Relaxed crystal structures

GeSb2O5 (Cmc21), relaxed in r2SCAN+rVV10:
{"group": "Cmc2_1", "cell": {"a": 16.451, "b": 5.07, "c": 5.351}, "sites": [["Sb", "8b", 0.1634, 0.2053, 0.27], ["Ge", "4a", 0, 0.7028, 0.2043], ["O", "4a", 0, 0.4175, 0.0127], ["O", "8b", 0.0879, 0.8824, 0.1413], ["O", "8b", 0.2767, 0.4267, 0.4565]]}

GeSb2O5 (Cmc21), relaxed in vdW-DF-cx:
{"group": "Cmc2_1", "cell": {"a": 15.981, "b": 5.252, "c": 5.362}, "sites": [["Sb", "8b", 0.166, 0.2085, 0.27], ["Ge", "4a", 0, 0.6934, 0.202], ["O", "4a", 0, 0.4081, 0.019], ["O", "8b", 0.0928, 0.8609, 0.1426], ["O", "8b", 0.2671, 0.4434, 0.462]]}

Mg3GeSbN5 (P21), relaxed in r2SCAN+rVV10:
{"group": "P2_1", "cell": {"a": 5.845, "b": 5.265, "c": 8.762, "beta": 109.56}, "sites": [["Mg", "2a", 0.334, 0, -0.0015], ["Mg", "2a", 0.5405, -0.0022, 0.3997], ["Mg", "2a", 0.1328, -0.0002, 0.5929], ["Sb", "2a", 0.7432, 0.0024, 0.8013], ["Ge", "2a", 0.9327, 0.0011, 0.2052], ["N", "2a", 0.3146, 0.4009, -0.0084], ["N", "2a", 0.5187, 0.392, 0.3884], ["N", "2a", 0.1331, 0.391, 0.621], ["N", "2a", 0.7649, 0.3845, 0.804], ["N", "2a", 0.9409, 0.3597, 0.1995]]}

BiGeSbO5 (Cc), relaxed in r2SCAN+rVV10:
{"group": "Cc", "cell": {"a": 15.624, "b": 5.391, "c": 5.476, "beta": 87.55}, "sites": [["Bi", "4a", 0.166, 0.2151, 0.26], ["Sb", "4a", 0.8355, 0.1939, 0.2934], ["Ge", "4a", 0.0022, 0.6874, 0.208], ["O", "4a", 0.0253, 0.4375, -0.0018], ["O", "4a", 0.0856, 0.8895, 0.1274], ["O", "4a", 0.9, 0.8042, 0.1961], ["O", "4a", 0.266, 0.4609, 0.5179], ["O", "4a", 0.7378, 0.4263, 0.4223]]}

GeNbSbO6 (P3), relaxed in r2SCAN+rVV10:
{"group": "P3", "cell": {"a": 5.145, "c": 5.086}, "sites": [["Sb", "1a", 0, 0, 0.05], ["Ge", "1b", "1/3", "2/3", 0.4614], ["Nb", "1c", "2/3", "1/3", 0.5127], ["O", "3d", 0.3387, -0.0158, 0.2597], ["O", "3d", 0.0173, 0.6216, 0.676]]}

CsGeSbS4 (P21), relaxed in r2SCAN+rVV10:
{"group": "P2_1", "cell": {"a": 6.393, "b": 7.055, "c": 9.281, "beta": 105.92}, "sites": [["Cs", "2a", 0.7386, 0.75, 0.078], ["Sb", "2a", 0.6815, 0.3087, 0.4419], ["Ge", "2a", 0.1391, 0.186, 0.3125], ["S", "2a", 0.7957, 0.2492, 0.193], ["S", "2a", 0.326, 0.4482, 0.2943], ["S", "2a", 0.2862, 0.9349, 0.2492], ["S", "2a", 0.1513, 0.1307, 0.5532]]}

Cs2GeSbS4I (P21), relaxed in r2SCAN+rVV10:
{"group": "P2_1", "cell": {"a": 6.454, "b": 6.997, "c": 13.732, "beta": 103.01}, "sites": [["Cs", "2a", 0.8396, 0.75, 0.2049], ["Cs", "2a", 0.3188, 0.2277, 0.1292], ["I", "2a", 0.7432, 0.2257, -0.0251], ["Sb", "2a", 0.6887, 0.3216, 0.4615], ["Ge", "2a", 0.1575, 0.2042, 0.3824], ["S", "2a", 0.8334, 0.2541, 0.2931], ["S", "2a", 0.3457, 0.4645, 0.3659], ["S", "2a", 0.3261, 0.9523, 0.3475], ["S", "2a", 0.1464, 0.1474, 0.5423]]}

Rb2GeSbS4I (P21), relaxed in r2SCAN+rVV10:
{"group": "P2_1", "cell": {"a": 6.405, "b": 6.901, "c": 13.334, "beta": 105.27}, "sites": [["Rb", "2a", 0.8442, 0.75, 0.2071], ["Rb", "2a", 0.3149, 0.2168, 0.1224], ["I", "2a", 0.7352, 0.212, -0.0298], ["Sb", "2a", 0.6824, 0.3284, 0.4568], ["Ge", "2a", 0.1465, 0.2126, 0.3755], ["S", "2a", 0.8088, 0.2639, 0.2855], ["S", "2a", 0.3314, 0.4749, 0.3545], ["S", "2a", 0.3112, 0.9595, 0.3379], ["S", "2a", 0.1516, 0.1604, 0.5428]]}

Rb2GeSbOS3I (P21), relaxed in r2SCAN+rVV10:
{"group": "P2_1", "cell": {"a": 6.205, "b": 6.626, "c": 13.166, "beta": 102.17}, "sites": [["Rb", "2a", 0.8319, 0.75, 0.1993], ["Rb", "2a", 0.3213, 0.2757, 0.1431], ["I", "2a", 0.739, 0.2761, -0.0276], ["Sb", "2a", 0.6791, 0.2696, 0.4606], ["Ge", "2a", 0.1802, 0.1683, 0.3815], ["S", "2a", 0.8678, 0.2428, 0.279], ["O", "2a", 0.3805, 0.3631, 0.3795], ["S", "2a", 0.3382, 0.8885, 0.3446], ["S", "2a", 0.1651, 0.1138, 0.5475]]}

Rb4Ge2Sb2OS7I2 (P1), relaxed in r2SCAN+rVV10:
{"group": "P1", "cell": {"a": 6.299, "b": 6.843, "c": 13.223, "alpha": 98.38, "beta": 102.99, "gamma": 91.04}, "sites": [["Rb", "1a", 0.838, 0.75, 0.203], ["Rb", "1a", 0.3239, 0.3025, 0.1405], ["Rb", "1a", 0.1659, 0.3385, 0.7941], ["Rb", "1a", 0.6945, 0.8114, 0.8774], ["I", "1a", 0.7353, 0.3287, 0.9691], ["I", "1a", 0.265, 0.7791, 0.0263], ["Sb", "1a", 0.7063, 0.3266, 0.4567], ["Sb", "1a", 0.3425, 0.8413, 0.5339], ["Ge", "1a", 0.2036, 0.195, 0.377], ["Ge", "1a", 0.8706, 0.7561, 0.6215], ["S", "1a", 0.8966, 0.2519, 0.2736], ["S", "1a", 0.2048, 0.8217, 0.7133], ["O", "1a", 0.4045, 0.389, 0.3811], ["S", "1a", 0.6848, 1.022, 0.6467], ["S", "1a", 0.3587, 0.9198, 0.3362], ["S", "1a", 0.6937, 0.5003, 0.6518], ["S", "1a", 0.1751, 0.1706, 0.541], ["S", "1a", 0.8597, 0.6645, 0.4503]]}

Rb4Ge2Sb2OS7Br2 (P1), relaxed in vdW-DF-cx:
{"group": "P1", "cell": {"a": 6.239, "b": 6.699, "c": 12.96, "alpha": 101.47, "beta": 103.34, "gamma": 89.88}, "sites": [["Rb", "1a", 0.838, 0.75, 0.193], ["Rb", "1a", 0.3296, 0.3375, 0.122], ["Rb", "1a", 0.2207, 0.3953, 0.7933], ["Rb", "1a", 0.7465, 0.8674, 0.8895], ["Br", "1a", 0.7723, 0.3813, 0.9604], ["Br", "1a", 0.3062, 0.8133, 0.0181], ["Sb", "1a", 0.7299, 0.3294, 0.4484], ["Sb", "1a", 0.3697, 0.8488, 0.5247], ["Ge", "1a", 0.2227, 0.2023, 0.3627], ["Ge", "1a", 0.9034, 0.7921, 0.6179], ["S", "1a", 0.9085, 0.2498, 0.2545], ["S", "1a", 0.2418, 0.8644, 0.7147], ["O", "1a", 0.4219, 0.4028, 0.3681], ["S", "1a", 0.706, 0.0653, 0.6398], ["S", "1a", 0.3847, 0.9123, 0.3234], ["S", "1a", 0.7192, 0.5363, 0.6479], ["S", "1a", 0.1925, 0.1935, 0.5319], ["S", "1a", 0.8965, 0.6721, 0.4419]]}

Rb2GeSbOS3I (P21), relaxed in r2SCAN+rVV10:
{"group": "P2_1", "cell": {"a": 6.063, "b": 7.051, "c": 13.297, "beta": 107.46}, "sites": [["Rb", "2a", 0.8106, 0.7065, 0.189], ["Rb", "2a", 0.3834, 0.25, 0.1418], ["I", "2a", 0.7679, 0.2696, -0.0161], ["Sb", "2a", 0.681, 0.4135, 0.4541], ["Ge", "2a", 0.0979, 0.2815, 0.3666], ["O", "2a", 0.8026, 0.3604, 0.3279], ["S", "2a", 0.2982, 0.529, 0.3349], ["S", "2a", 0.185, 1.0213, 0.3073], ["S", "2a", 0.1872, 0.2495, 0.5436]]}

Cs2GeSbOS3I (P21), relaxed in r2SCAN+rVV10:
{"group": "P2_1", "cell": {"a": 6.271, "b": 6.795, "c": 13.536, "beta": 101.54}, "sites": [["Cs", "2a", 0.8225, 0.75, 0.1975], ["Cs", "2a", 0.3265, 0.2975, 0.1482], ["I", "2a", 0.7493, 0.2997, -0.0199], ["Sb", "2a", 0.6823, 0.2639, 0.4651], ["Ge", "2a", 0.1879, 0.1595, 0.3864], ["S", "2a", 0.8807, 0.2377, 0.289], ["O", "2a", 0.3871, 0.3501, 0.3873], ["S", "2a", 0.3449, 0.8868, 0.3482], ["S", "2a", 0.167, 0.099, 0.5463]]}

Rb8Ge4Sb4O3S13I4 (P1), relaxed in r2SCAN+rVV10:
{"group": "P1", "cell": {"a": 12.453, "b": 6.8, "c": 13.21, "alpha": 97.03, "beta": 102.66, "gamma": 90.51}, "sites": [["Rb", "1a", 0.419, 0.75, 0.203], ["Rb", "1a", 0.9249, 0.7446, 0.2035], ["Rb", "1a", 0.1664, 0.2915, 0.1387], ["Rb", "1a", 0.6653, 0.3023, 0.142], ["Rb", "1a", 0.0888, 0.3308, 0.7939], ["Rb", "1a", 0.5888, 0.3494, 0.7956], ["Rb", "1a", 0.3562, 0.8137, 0.869], ["Rb", "1a", 0.8433, 0.8083, 0.877], ["I", "1a", 0.3747, 0.3256, 0.9668], ["I", "1a", 0.8722, 0.3224, 0.972], ["I", "1a", 0.1353, 0.7743, 0.0207], ["I", "1a", 0.6368, 0.7822, 0.0353], ["Sb", "1a", 0.3506, 0.3151, 0.4547], ["Sb", "1a", 0.8559, 0.3261, 0.4596], ["Sb", "1a", 0.1765, 0.827, 0.5333], ["Sb", "1a", 0.6703, 0.8442, 0.5396], ["Ge", "1a", 0.1026, 0.1899, 0.3761], ["Ge", "1a", 0.6027, 0.196, 0.3792], ["Ge", "1a", 0.4234, 0.7428, 0.616], ["Ge", "1a", 0.937, 0.7513, 0.6242], ["S", "1a", 0.4494, 0.2498, 0.2723], ["S", "1a", 0.943, 0.25, 0.2792], ["S", "1a", 0.1071, 0.8101, 0.712], ["S", "1a", 0.5804, 0.8396, 0.7197], ["O", "1a", 0.2001, 0.3876, 0.3764], ["O", "1a", 0.7041, 0.3868, 0.3804], ["O", "1a", 0.3262, 0.9344, 0.6162], ["S", "1a", 0.8426, 0.0195, 0.6503], ["S", "1a", 0.1814, 0.9184, 0.3299], ["S", "1a", 0.6816, 0.9145, 0.3463], ["S", "1a", 0.3435, 0.4753, 0.6495], ["S", "1a", 0.848, 0.4976, 0.6581], ["S", "1a", 0.0987, 0.1638, 0.5428], ["S", "1a", 0.5866, 0.1766, 0.5435], ["S", "1a", 0.433, 0.6496, 0.4496], ["S", "1a", 0.9275, 0.6665, 0.4526]]}

Rb8Ge4Sb4O3S13I4 (P1), relaxed in r2SCAN+rVV10:
{"group": "P1", "cell": {"a": 6.203, "b": 6.8, "c": 25.801, "alpha": 96.46, "beta": 88.62, "gamma": 90.31}, "sites": [["Rb", "1a", 0.48, 0.75, 0.849], ["Rb", "1a", -0.0007, 0.2938, 0.8185], ["Rb", "1a", 0.5366, 0.3059, 0.1438], ["Rb", "1a", 0.9907, 0.8067, 0.1878], ["Rb", "1a", 0.0402, 0.4192, 0.4773], ["Rb", "1a", 0.5172, 0.8942, 0.5128], ["Rb", "1a", 0.0093, 0.3734, 0.65], ["Rb", "1a", 0.5068, 0.8095, 0.678], ["I", "1a", 0.5194, 0.4021, 0.5638], ["I", "1a", 0.0139, 0.8624, 0.5938], ["I", "1a", 0.5008, 0.3215, 0.7336], ["I", "1a", 0.9985, 0.779, 0.7616], ["Sb", "1a", 0.2135, 0.3137, 0.9769], ["Sb", "1a", 0.8173, 0.8208, 0.0147], ["Sb", "1a", 0.7326, 0.3789, 0.3084], ["Sb", "1a", 0.3309, 0.8987, 0.3497], ["Ge", "1a", 0.7514, 0.1889, 0.9368], ["Ge", "1a", 0.2978, 0.7301, 0.0599], ["Ge", "1a", 0.276, 0.2547, 0.2682], ["Ge", "1a", 0.7873, 0.8062, 0.3897], ["O", "1a", 0.9475, 0.3857, 0.9389], ["O", "1a", 0.4761, 0.4461, 0.2668], ["O", "1a", 0.5905, 0.9991, 0.3908], ["S", "1a", 0.4893, 0.2514, 0.8862], ["S", "1a", 0.934, 0.9164, 0.9158], ["S", "1a", 0.6382, 0.1519, 0.0183], ["S", "1a", 0.5903, 0.7875, 0.1044], ["S", "1a", 0.0982, 0.9996, 0.0709], ["S", "1a", 0.1049, 0.4742, 0.0763], ["S", "1a", 0.374, 0.6524, 0.9745], ["S", "1a", 1.0048, 0.3124, 0.2197], ["S", "1a", 0.4487, 0.9754, 0.2487], ["S", "1a", 0.18, 0.2373, 0.3519], ["S", "1a", 0.059, 0.9032, 0.4384], ["S", "1a", 0.6105, 0.5427, 0.4085], ["S", "1a", 0.8863, 0.7157, 0.3066]]}

Rb8Ge4Sb4O3S13I4 (P1), relaxed in r2SCAN+rVV10:
{"group": "P1", "cell": {"a": 12.476, "b": 6.997, "c": 13.18, "alpha": 92.93, "beta": 105.21, "gamma": 91.28}, "sites": [["Rb", "1a", 0.419, 0.75, 0.203], ["Rb", "1a", 0.9485, 0.8065, 0.2011], ["Rb", "1a", 0.1757, 0.3256, 0.1473], ["Rb", "1a", 0.6753, 0.3162, 0.1337], ["Rb", "1a", 0.0824, 0.4338, 0.7918], ["Rb", "1a", 0.5816, 0.4125, 0.803], ["Rb", "1a", 0.3479, 0.8811, 0.8762], ["Rb", "1a", 0.8555, 0.8716, 0.8789], ["I", "1a", 0.3765, 0.3688, 0.9836], ["I", "1a", 0.8786, 0.3762, 0.9617], ["I", "1a", 0.146, 0.8234, 0.0384], ["I", "1a", 0.6455, 0.8139, 0.0359], ["Ge", "1a", 0.333, 0.4676, 0.4415], ["Sb", "1a", 0.8213, 0.4379, 0.4653], ["Sb", "1a", 0.1704, 0.944, 0.5468], ["Sb", "1a", 0.6316, 0.9795, 0.5523], ["Ge", "1a", 0.0943, 0.2984, 0.3834], ["Ge", "1a", 0.5348, 0.3324, 0.3789], ["Ge", "1a", 0.4073, 0.8135, 0.6296], ["Sb", "1a", 0.9148, 0.903, 0.5961], ["O", "1a", 0.3938, 0.4015, 0.3281], ["S", "1a", 0.9374, 0.3209, 0.2694], ["S", "1a", 0.0834, 0.9198, 0.7316], ["S", "1a", 0.5761, 0.9112, 0.7222], ["O", "1a", 0.1876, 0.4933, 0.3725], ["S", "1a", 0.6456, 0.5808, 0.363], ["O", "1a", 0.3217, 1.0136, 0.6398], ["S", "1a", 0.8051, 0.144, 0.6703], ["S", "1a", 0.1895, 1.0447, 0.3616], ["S", "1a", 0.5977, 1.0786, 0.3217], ["S", "1a", 0.3327, 0.5557, 0.6668], ["S", "1a", 0.822, 0.6181, 0.6387], ["S", "1a", 0.0856, 0.2628, 0.5499], ["S", "1a", 0.5376, 0.2902, 0.5478], ["S", "1a", 0.4064, 0.779, 0.4598], ["S", "1a", 0.9424, 0.6896, 0.4328]]}
